Relaxed crystal structures

Al5As3Se3 (Cm), relaxed in r2SCAN:
{"group": "Cm", "cell": {"a": 17.342, "b": 3.949, "c": 7.902, "beta": 103.26}, "sites": [["Al", "2a", 0.6667, 0, 0.8433], ["Al", "2a", 0.3351, 0, 0.6593], ["Al", "2a", 0.0002, 0, 0.497], ["Al", "2a", 0.664, 0, 0.3116], ["Al", "2a", 0.3349, 0, 0.1677], ["As", "2a", 0.2543, 0, 0.8724], ["As", "2a", 0.5844, 0, 0.5382], ["As", "2a", 0.2503, 0, 0.3712], ["Se", "2a", 0.5818, 0, 0.0333], ["Se", "2a", 0.9216, 0, 0.7154], ["Se", "2a", 0.9217, 0, 0.1993]]}
